Relaxed structures: amorphous Sr0.8Lu0.2O1.1 on GaN

The learned potential PET-MAD made the insulator by melting and quenching. DFT then relaxed each cell, the stacks only partly.

A periodic stack with two interfaces, and hydrogen caps where the channel is cut (Ga120H18Lu10N120O64Sr40), relaxed in r2SCAN:
372
Lattice="9.5674 5.5237 0 -9.5674 5.5237 0 0 0 51.7109" pbc="T T T"
Ga -4.676 2.782 0.017
Ga 1.536 8.34 0.033
N 1.605 4.568 0.531
Ga -3.193 5.548 0.483
Ga -0.009 0.02 0.59
N -1.616 4.533 0.628
N 4.724 4.675 0.564
N -6.341 7.344 0.589
N 0.005 7.306 0.632
N 6.421 7.317 0.638
N -3.228 7.417 0.647
N -1.604 10.069 0.594
N 0.027 1.877 0.726
N -4.796 4.617 0.684
N -7.937 4.655 0.707
N 3.201 7.491 0.655
Ga 1.607 4.596 2.51
Ga 4.766 4.618 2.516
Ga -6.372 7.364 2.525
Ga 0.008 1.894 2.649
Ga -7.93 4.591 2.648
Ga -4.815 4.589 2.632
Ga -1.567 4.577 2.605
Ga 7.924 4.575 2.6
Ga -3.204 7.409 2.612
Ga 0.001 7.352 2.564
Ga 3.194 7.373 2.579
Ga 6.388 7.354 2.56
N 0 0 3.237
N -4.784 2.762 3.237
N -1.595 2.762 3.237
N 1.595 2.762 3.237
N 4.784 2.762 3.237
N -6.378 5.524 3.237
N -3.189 5.524 3.237
N 0 5.524 3.237
N 3.189 5.524 3.237
N 6.378 5.524 3.237
N -1.595 8.286 3.237
N 1.595 8.286 3.237
Ga 0 0 5.194
Ga -4.784 2.762 5.194
Ga -1.595 2.762 5.194
Ga 1.595 2.762 5.194
Ga 4.784 2.762 5.194
Ga -6.378 5.524 5.194
Ga -3.189 5.524 5.194
Ga 0 5.524 5.194
Ga 3.189 5.524 5.194
Ga 6.378 5.524 5.194
Ga -1.595 8.286 5.194
Ga 1.595 8.286 5.194
N -3.189 1.841 5.834
N 0 1.841 5.834
N 3.189 1.841 5.834
N -7.973 4.603 5.834
N -4.784 4.603 5.834
N -1.595 4.603 5.834
N 1.595 4.603 5.834
N 4.784 4.603 5.834
N 7.973 4.603 5.834
N -3.189 7.365 5.834
N 0 7.365 5.834
N 3.189 7.365 5.834
Ga -3.189 1.841 7.792
Ga 0 1.841 7.792
Ga 3.189 1.841 7.792
Ga -7.973 4.603 7.792
Ga -4.784 4.603 7.792
Ga -1.595 4.603 7.792
Ga 1.595 4.603 7.792
Ga 4.784 4.603 7.792
Ga 7.973 4.603 7.792
Ga -3.189 7.365 7.792
Ga 0 7.365 7.792
Ga 3.189 7.365 7.792
N 0 0 8.432
N -4.784 2.762 8.432
N -1.595 2.762 8.432
N 1.595 2.762 8.432
N 4.784 2.762 8.432
N -6.378 5.524 8.432
N -3.189 5.524 8.432
N 0 5.524 8.432
N 3.189 5.524 8.432
N 6.378 5.524 8.432
N -1.595 8.286 8.432
N 1.595 8.286 8.432
Ga 0 0 10.389
Ga -4.784 2.762 10.389
Ga -1.595 2.762 10.389
Ga 1.595 2.762 10.389
Ga 4.784 2.762 10.389
Ga -6.378 5.524 10.389
Ga -3.189 5.524 10.389
Ga 0 5.524 10.389
Ga 3.189 5.524 10.389
Ga 6.378 5.524 10.389
Ga -1.595 8.286 10.389
Ga 1.595 8.286 10.389
N -3.189 1.841 11.029
N 0 1.841 11.029
N 3.189 1.841 11.029
N -7.973 4.603 11.029
N -4.784 4.603 11.029
N -1.595 4.603 11.029
N 1.595 4.603 11.029
N 4.784 4.603 11.029
N 7.973 4.603 11.029
N -3.189 7.365 11.029
N 0 7.365 11.029
N 3.189 7.365 11.029
H -3.189 1.841 12.049
H 0 1.841 12.049
H 3.189 1.841 12.049
H -7.973 4.603 12.049
H -1.595 4.603 12.049
H 4.784 4.603 12.049
H -3.189 7.365 12.049
H 0 7.365 12.049
H 3.189 7.365 12.049
H -3.189 1.841 16.009
H 0 1.841 16.009
H 3.189 1.841 16.009
H -7.973 4.603 16.009
H -1.595 4.603 16.009
H 4.784 4.603 16.009
H -3.189 7.365 16.009
H 0 7.365 16.009
H 3.189 7.365 16.009
N -3.189 1.841 17.029
N 0 1.841 17.029
N 3.189 1.841 17.029
N -7.973 4.603 17.029
N -4.784 4.603 17.029
N -1.595 4.603 17.029
N 1.595 4.603 17.029
N 4.784 4.603 17.029
N 7.973 4.603 17.029
N -3.189 7.365 17.029
N 0 7.365 17.029
N 3.189 7.365 17.029
Ga 0 0 17.669
Ga -4.784 2.762 17.669
Ga -1.595 2.762 17.669
Ga 1.595 2.762 17.669
Ga 4.784 2.762 17.669
Ga -6.378 5.524 17.669
Ga -3.189 5.524 17.669
Ga 0 5.524 17.669
Ga 3.189 5.524 17.669
Ga 6.378 5.524 17.669
Ga -1.595 8.286 17.669
Ga 1.595 8.286 17.669
N 0 0 19.626
N -4.784 2.762 19.626
N -1.595 2.762 19.626
N 1.595 2.762 19.626
N 4.784 2.762 19.626
N -6.378 5.524 19.626
N -3.189 5.524 19.626
N 0 5.524 19.626
N 3.189 5.524 19.626
N 6.378 5.524 19.626
N -1.595 8.286 19.626
N 1.595 8.286 19.626
Ga -3.189 1.841 20.266
Ga 0 1.841 20.266
Ga 3.189 1.841 20.266
Ga -7.973 4.603 20.266
Ga -4.784 4.603 20.266
Ga -1.595 4.603 20.266
Ga 1.595 4.603 20.266
Ga 4.784 4.603 20.266
Ga 7.973 4.603 20.266
Ga -3.189 7.365 20.266
Ga 0 7.365 20.266
Ga 3.189 7.365 20.266
N -3.189 1.841 22.223
N 0 1.841 22.223
N 3.189 1.841 22.223
N -7.973 4.603 22.223
N -4.784 4.603 22.223
N -1.595 4.603 22.223
N 1.595 4.603 22.223
N 4.784 4.603 22.223
N 7.973 4.603 22.223
N -3.189 7.365 22.223
N 0 7.365 22.223
N 3.189 7.365 22.223
Ga 0 0 22.863
Ga -4.784 2.762 22.863
Ga -1.595 2.762 22.863
Ga 1.595 2.762 22.863
Ga 4.784 2.762 22.863
Ga -6.378 5.524 22.863
Ga -3.189 5.524 22.863
Ga 0 5.524 22.863
Ga 3.189 5.524 22.863
Ga 6.378 5.524 22.863
Ga -1.595 8.286 22.863
Ga 1.595 8.286 22.863
N 0 0 24.82
N -4.784 2.762 24.82
N -1.595 2.762 24.82
N 1.595 2.762 24.82
N 4.784 2.762 24.82
N -6.378 5.524 24.82
N -3.189 5.524 24.82
N 0 5.524 24.82
N 3.189 5.524 24.82
N 6.378 5.524 24.82
N -1.595 8.286 24.82
N 1.595 8.286 24.82
Ga -3.171 1.855 25.412
Ga -4.786 4.627 25.447
Ga 1.626 4.589 25.435
Ga 4.76 4.596 25.426
Ga -0.007 1.847 25.522
Ga 3.178 1.847 25.502
Ga -7.959 4.61 25.523
Ga -1.609 4.572 25.451
Ga -3.196 7.366 25.505
Ga -0.005 7.392 25.476
Ga 3.164 7.354 25.461
Ga -1.568 10.112 25.473
N -3.192 1.846 27.394
N -0.042 1.85 27.448
N 3.152 1.89 27.434
N -1.559 4.496 27.417
N -4.738 4.604 27.407
N 1.659 4.638 27.367
N 4.754 4.641 27.356
N -3.232 7.331 27.445
N 3.162 7.378 27.41
N -7.917 4.621 27.469
N -0.038 7.367 27.473
N -1.589 10.099 27.475
Ga 0.026 5.476 27.663
Ga 6.361 5.513 27.711
Ga 4.761 8.285 27.738
Ga 1.543 2.804 28.139
Ga 4.737 2.832 28.064
Ga -3.105 5.456 28.072
Ga -9.512 5.551 28.136
Ga -6.313 5.588 28.155
Ga 3.203 5.56 28.203
Ga -1.676 8.245 28.215
Ga 1.598 8.312 28.198
Ga -1.609 2.671 28.338
O 1.241 3.231 29.844
O 0.033 0.067 29.919
O 4.855 3.142 29.852
O -2.743 5.37 29.866
O -5.832 5.753 29.893
O 3.369 5.674 29.959
O -1.865 8.146 30.03
O 1.554 8.179 29.972
O -2.09 2.328 30.066
Lu -4.069 6.831 30.593
Sr -0.231 6.506 30.829
Sr 7.675 4.855 31.039
Sr 3.033 3.648 31.382
Sr -7.753 4.763 31.352
Sr 0.004 2.098 31.501
Sr 3.079 7.2 31.76
Sr -2.989 4.013 31.901
O -0.55 4.394 32.446
O 2.342 1.383 32.643
O -3.901 6.499 32.6
O -5.549 3.796 32.654
O 0.864 7.324 32.7
O 9.105 5.336 32.797
O 2.933 5.251 33.219
Lu -5.655 5.774 33.679
Lu 0.784 5.365 33.833
Sr -0.032 8.9 34.281
Sr -2.832 6.972 34.788
Sr 1.058 1.405 34.863
O -4.196 4.806 35.096
O -0.578 6.411 35.054
Sr 4.018 8.399 35.119
O -7.565 4.534 35.221
Sr 3.883 4.269 35.292
O 1.27 3.902 35.409
O -5.638 7.196 35.432
O -2.34 9.265 35.509
O 5.18 6.465 35.888
Lu 7.129 5.802 36.102
O -1.022 1.838 36.195
Sr -1.377 4.336 36.203
Lu -5.031 5.748 36.921
O -2.969 6.035 37.274
Sr 1.479 9.541 37.538
Sr 1.612 3.345 37.705
O -5.607 3.761 37.724
O 3.846 4.338 37.753
Sr -2.742 8.395 37.844
O 7.118 5.442 38.159
O -8.219 6.297 38.325
Sr 4.886 6.844 38.445
O -0.525 4.255 38.507
O -0.398 8.155 38.6
Sr -1.034 1.783 38.95
O -5.051 6.732 39.093
Sr -3.445 4.638 39.381
Lu -0.441 6.182 39.479
Lu 4.225 3.92 39.719
Lu -6.919 6.468 39.948
O -3.085 2.434 40.209
Sr -1.146 9.765 40.24
O 2.553 2.936 40.519
O 3.924 5.828 40.535
O 6.139 3.645 40.611
O -2.066 6.033 40.821
O 0.938 6.307 40.948
O -0.439 0.919 41.322
O -6.768 5.132 41.575
Sr 2.452 8.018 41.646
Sr -3.927 7.147 41.796
Sr 5.831 5.816 41.969
O 0.222 9.043 42.061
Sr 2.169 4.691 42.192
Sr -1.534 2.941 42.348
Lu -8.674 5.378 42.572
Sr -0.577 6.839 42.869
O -0.034 4.501 43.541
O 4.198 4.721 43.662
O 6.633 7.165 43.846
O 2.19 7.163 43.914
O -2.945 7.278 43.897
O -8.964 5.37 44.589
Sr 4.488 6.811 45.006
Sr 5.098 3.181 45.225
Sr 1.459 5.149 45.303
Sr 8.079 5.928 45.479
Sr -2.238 5.714 45.689
Sr 1.168 8.763 45.667
O -0.1 6.669 46.284
O 5.766 5.281 46.595
O 2.499 3.68 47.064
O -3.765 6.97 47.214
O 3.116 7.987 47.167
O -2.079 3.899 47.398
O -0.564 10.144 47.392
Sr -2.697 9.067 48.214
Sr -3.037 1.841 48.34
Sr -6.112 7.158 48.256
Sr 0.194 3.497 48.372
Sr 4 4.987 48.398
Sr 0.332 7.108 48.613
Sr -2.922 5.436 48.99
Lu 3.234 8.561 49.136
Sr -9.394 5.49 49.351
O 4.676 2.965 49.748
O 1.575 2.101 49.826
O -6.192 5.196 49.756
O -0.332 5.215 49.842
O 6.406 5.394 49.75
O -1.266 2.151 49.867
O -4.361 3.014 49.924
O 2.842 6.394 49.891
O -1.683 7.734 49.854
O 1.271 8.831 49.986
Ga 4.734 2.839 51.548
Ga 6.352 5.511 51.544
Ga -1.563 2.65 51.579
Ga 1.627 2.673 51.554
Ga -6.353 5.534 51.561
Ga -0.024 5.457 51.607
Ga 3.118 5.682 51.601
Ga -1.584 8.186 51.593

A periodic stack with two interfaces, and hydrogen caps where the channel is cut (Ga120H18Lu10N120O64Sr40), relaxed in r2SCAN:
372
Lattice="9.5674 5.5237 0 -9.5674 5.5237 0 0 0 49.5116" pbc="T T T"
Ga -0.078 5.646 0.02
Ga -9.54 5.52 0.318
Ga -3.216 5.503 0.363
N 4.768 4.707 0.529
N -3.112 1.833 0.637
N -0.05 1.847 0.641
N 1.465 4.506 0.59
N -7.864 4.718 0.637
N -6.298 7.367 0.593
N -3.189 7.376 0.644
N 3.199 7.361 0.613
N -1.549 9.995 0.554
N -4.759 4.491 0.687
N -1.584 4.639 0.714
N 0.173 7.441 0.719
Ga 1.58 4.587 2.548
Ga 4.775 4.627 2.508
Ga -6.366 7.363 2.537
Ga -3.183 1.844 2.559
Ga -0.006 1.87 2.601
Ga -7.939 4.605 2.6
Ga -4.804 4.574 2.623
Ga -1.577 4.595 2.645
Ga -3.198 7.39 2.615
Ga 0.029 7.377 2.619
Ga 3.191 7.36 2.552
Ga -1.611 10.103 2.581
N 0 0 3.237
N -4.784 2.762 3.237
N -1.595 2.762 3.237
N 1.595 2.762 3.237
N 4.784 2.762 3.237
N -6.378 5.524 3.237
N -3.189 5.524 3.237
N 0 5.524 3.237
N 3.189 5.524 3.237
N 6.378 5.524 3.237
N -1.595 8.286 3.237
N 1.595 8.286 3.237
Ga 0 0 5.194
Ga -4.784 2.762 5.194
Ga -1.595 2.762 5.194
Ga 1.595 2.762 5.194
Ga 4.784 2.762 5.194
Ga -6.378 5.524 5.194
Ga -3.189 5.524 5.194
Ga 0 5.524 5.194
Ga 3.189 5.524 5.194
Ga 6.378 5.524 5.194
Ga -1.595 8.286 5.194
Ga 1.595 8.286 5.194
N -3.189 1.841 5.835
N 0 1.841 5.835
N 3.189 1.841 5.835
N -7.973 4.603 5.835
N -4.784 4.603 5.835
N -1.595 4.603 5.835
N 1.595 4.603 5.835
N 4.784 4.603 5.835
N 7.973 4.603 5.835
N -3.189 7.365 5.835
N 0 7.365 5.835
N 3.189 7.365 5.835
Ga -3.189 1.841 7.791
Ga 0 1.841 7.791
Ga 3.189 1.841 7.791
Ga -7.973 4.603 7.791
Ga -4.784 4.603 7.791
Ga -1.595 4.603 7.791
Ga 1.595 4.603 7.791
Ga 4.784 4.603 7.791
Ga 7.973 4.603 7.791
Ga -3.189 7.365 7.791
Ga 0 7.365 7.791
Ga 3.189 7.365 7.791
N 0 0 8.432
N -4.784 2.762 8.432
N -1.595 2.762 8.432
N 1.595 2.762 8.432
N 4.784 2.762 8.432
N -6.378 5.524 8.432
N -3.189 5.524 8.432
N 0 5.524 8.432
N 3.189 5.524 8.432
N 6.378 5.524 8.432
N -1.595 8.286 8.432
N 1.595 8.286 8.432
Ga 0 0 10.389
Ga -4.784 2.762 10.389
Ga -1.595 2.762 10.389
Ga 1.595 2.762 10.389
Ga 4.784 2.762 10.389
Ga -6.378 5.524 10.389
Ga -3.189 5.524 10.389
Ga 0 5.524 10.389
Ga 3.189 5.524 10.389
Ga 6.378 5.524 10.389
Ga -1.595 8.286 10.389
Ga 1.595 8.286 10.389
N -3.189 1.841 11.029
N 0 1.841 11.029
N 3.189 1.841 11.029
N -7.973 4.603 11.029
N -4.784 4.603 11.029
N -1.595 4.603 11.029
N 1.595 4.603 11.029
N 4.784 4.603 11.029
N 7.973 4.603 11.029
N -3.189 7.365 11.029
N 0 7.365 11.029
N 3.189 7.365 11.029
H -3.189 1.841 12.049
H 0 1.841 12.049
H 3.189 1.841 12.049
H -7.973 4.603 12.049
H -1.595 4.603 12.049
H 4.784 4.603 12.049
H -3.189 7.365 12.049
H 0 7.365 12.049
H 3.189 7.365 12.049
H -3.189 1.841 16.009
H 0 1.841 16.009
H 3.189 1.841 16.009
H -7.973 4.603 16.009
H -1.595 4.603 16.009
H 4.784 4.603 16.009
H -3.189 7.365 16.009
H 0 7.365 16.009
H 3.189 7.365 16.009
N -3.189 1.841 17.029
N 0 1.841 17.029
N 3.189 1.841 17.029
N -7.973 4.603 17.029
N -4.784 4.603 17.029
N -1.595 4.603 17.029
N 1.595 4.603 17.029
N 4.784 4.603 17.029
N 7.973 4.603 17.029
N -3.189 7.365 17.029
N 0 7.365 17.029
N 3.189 7.365 17.029
Ga 0 0 17.669
Ga -4.784 2.762 17.669
Ga -1.595 2.762 17.669
Ga 1.595 2.762 17.669
Ga 4.784 2.762 17.669
Ga -6.378 5.524 17.669
Ga -3.189 5.524 17.669
Ga 0 5.524 17.669
Ga 3.189 5.524 17.669
Ga 6.378 5.524 17.669
Ga -1.595 8.286 17.669
Ga 1.595 8.286 17.669
N 0 0 19.626
N -4.784 2.762 19.626
N -1.595 2.762 19.626
N 1.595 2.762 19.626
N 4.784 2.762 19.626
N -6.378 5.524 19.626
N -3.189 5.524 19.626
N 0 5.524 19.626
N 3.189 5.524 19.626
N 6.378 5.524 19.626
N -1.595 8.286 19.626
N 1.595 8.286 19.626
Ga -3.189 1.841 20.266
Ga 0 1.841 20.266
Ga 3.189 1.841 20.266
Ga -7.973 4.603 20.266
Ga -4.784 4.603 20.266
Ga -1.595 4.603 20.266
Ga 1.595 4.603 20.266
Ga 4.784 4.603 20.266
Ga 7.973 4.603 20.266
Ga -3.189 7.365 20.266
Ga 0 7.365 20.266
Ga 3.189 7.365 20.266
N -3.189 1.841 22.223
N 0 1.841 22.223
N 3.189 1.841 22.223
N -7.973 4.603 22.223
N -4.784 4.603 22.223
N -1.595 4.603 22.223
N 1.595 4.603 22.223
N 4.784 4.603 22.223
N 7.973 4.603 22.223
N -3.189 7.365 22.223
N 0 7.365 22.223
N 3.189 7.365 22.223
Ga 0 0 22.863
Ga -4.784 2.762 22.863
Ga -1.595 2.762 22.863
Ga 1.595 2.762 22.863
Ga 4.784 2.762 22.863
Ga -6.378 5.524 22.863
Ga -3.189 5.524 22.863
Ga 0 5.524 22.863
Ga 3.189 5.524 22.863
Ga 6.378 5.524 22.863
Ga -1.595 8.286 22.863
Ga 1.595 8.286 22.863
N 0 0 24.82
N -4.784 2.762 24.82
N -1.595 2.762 24.82
N 1.595 2.762 24.82
N 4.784 2.762 24.82
N -6.378 5.524 24.82
N -3.189 5.524 24.82
N 0 5.524 24.82
N 3.189 5.524 24.82
N 6.378 5.524 24.82
N -1.595 8.286 24.82
N 1.595 8.286 24.82
Ga -3.167 1.844 25.444
Ga -0.016 1.812 25.455
Ga -4.802 4.628 25.459
Ga -1.601 4.609 25.509
Ga 1.574 4.629 25.458
Ga 4.777 4.601 25.484
Ga 7.956 4.624 25.459
Ga -3.198 7.346 25.473
Ga 3.169 7.347 25.46
Ga -6.347 7.362 25.46
Ga 0.026 7.37 25.477
Ga 1.594 10.123 25.518
N 0.017 1.731 27.422
N -3.141 1.92 27.396
N 3.255 1.91 27.429
N -4.923 4.632 27.413
N -1.644 4.62 27.446
N 1.457 4.63 27.423
N 4.734 4.605 27.404
N 7.838 4.642 27.414
N -3.172 7.291 27.447
N 3.188 7.292 27.423
N 0.058 7.446 27.443
N 1.575 10.117 27.455
Ga 1.586 2.757 27.708
Ga 4.764 8.291 27.739
Ga -1.595 8.307 27.803
Ga -1.5 2.794 28.122
Ga 3.12 5.441 28.13
Ga 6.227 5.62 28.114
Ga -3.285 5.424 28.186
Ga -6.505 5.617 28.205
Ga -0.141 5.625 28.19
Ga -4.677 8.338 28.157
Ga 1.697 8.322 28.24
Ga -0.055 10.893 28.183
O 5.718 6.135 29.805
O -0.971 2.795 29.859
O 2.829 4.944 29.86
O -3.735 4.972 29.896
O -0.52 6.135 29.914
O -6.969 6.167 29.9
O -4.094 8.481 29.908
O -0.384 10.202 29.865
O 2.298 8.316 29.977
Sr 1.332 2.753 31.095
Lu 4.592 4.631 31.149
Sr 7.836 6.336 31.059
Sr -4.825 2.839 31.231
Sr 1.449 6.389 31.291
Sr -5.028 6.628 31.327
Sr -1.836 4.564 31.359
Sr -1.827 8.242 31.404
Sr 1.492 10.145 31.507
O 3.409 3.181 32.137
O 6.516 4.667 32.421
O 3.92 6.359 32.54
O 0.233 1.034 32.628
O -2.76 2.443 32.655
O 0.185 4.31 32.772
O -2.866 6.434 32.794
O 0.312 8.123 32.827
O -5.52 4.504 32.876
Lu 5.852 6.149 33.77
Lu -0.711 2.424 33.9
Sr 2.602 4.131 34.217
Sr 2.515 7.946 34.219
Lu -4.202 5.638 34.256
Sr -0.736 6.28 34.425
Sr -0.582 9.9 34.614
O 7.624 6.46 34.907
O -5.452 7.06 35.122
O 0.798 2.845 35.326
O 4.836 5.305 35.498
O 1.639 9.587 35.456
O -2.678 5.158 35.706
O 1.543 6.116 35.678
Sr -7.618 6.365 36.033
O -1.71 8.125 36.117
Sr 5.095 2.968 36.689
Sr 7.02 5.478 37.048
O -0.236 10.858 37.097
Sr 0.673 4.253 37.311
Sr 3.545 6.325 37.444
Sr -3.283 3.552 37.523
Sr 0.644 8.696 37.533
Lu -2.122 6.57 37.615
O -4.078 6.594 38.335
O 1.729 2.244 38.445
O -2.099 1.735 38.496
O -1.36 4.786 38.537
O 4.163 8.495 38.607
O 4.944 4.586 38.685
Lu 0.132 0.879 38.853
O 1.868 5.772 39.092
O -1.226 7.782 39.174
O 1.376 10.19 39.353
Sr -5.963 5.359 39.553
Sr 2.946 3.778 40.037
Sr -1.612 3.104 40.513
Sr 6.162 5.851 40.511
Sr -0.195 5.964 40.507
Sr -3.355 7.584 40.55
Sr 2.894 7.621 40.601
O -0.88 0.798 40.739
Sr -0.266 9.515 40.989
O -5.677 7.37 41.573
O 0.469 3.914 41.888
O -2.4 5.751 41.96
O -2.635 9.415 42.04
O 3.969 5.861 42.121
O 0.835 7.592 42.187
O -3.012 2.205 42.286
O -5.946 3.551 42.377
Sr 1.638 1.886 42.805
O -8.864 5.26 42.893
Sr -4.727 5.51 43.174
Sr 7.961 5.883 43.317
Sr 1.736 5.517 43.446
Sr 4.891 3.76 43.458
Sr -1.629 3.941 43.548
Lu 4.776 7.477 43.484
Lu 1.748 9.145 43.643
Sr -1.52 7.527 43.706
O 2.635 3.492 44.62
O -3.783 7.139 44.724
O 5.824 6.029 44.773
O 2.926 7.584 44.915
O -0.509 5.525 45.012
O 0.011 8.9 45.02
O -0.857 1.933 45.125
O -3.856 3.599 45.106
O -6.812 5.139 45.053
Sr -9.083 5.381 46.221
Sr -5.964 7.261 46.18
Lu -2.733 1.967 46.311
Sr 0.553 3.625 46.334
Lu -5.872 3.635 46.36
Sr -2.81 5.682 46.495
Sr 0.806 7.131 46.454
Sr 4.542 5.248 46.687
O 4.968 3.04 47.621
O 6.932 5.768 47.623
O 4.906 7.815 47.618
O 1.521 1.874 47.704
O -1.653 3.36 47.658
O -5.327 5.378 47.694
O 2.327 5.506 47.692
O 1.834 8.934 47.679
O -1.132 6.669 48.125
Ga -6.193 5.546 49.341
Ga 1.609 2.609 49.398
Ga -1.603 2.839 49.425
Ga 4.813 2.846 49.393
Ga 2.991 5.529 49.419
Ga 6.482 5.546 49.38
Ga 4.841 8.163 49.428
Ga -1.496 8.056 49.481
Ga 1.715 8.416 49.451
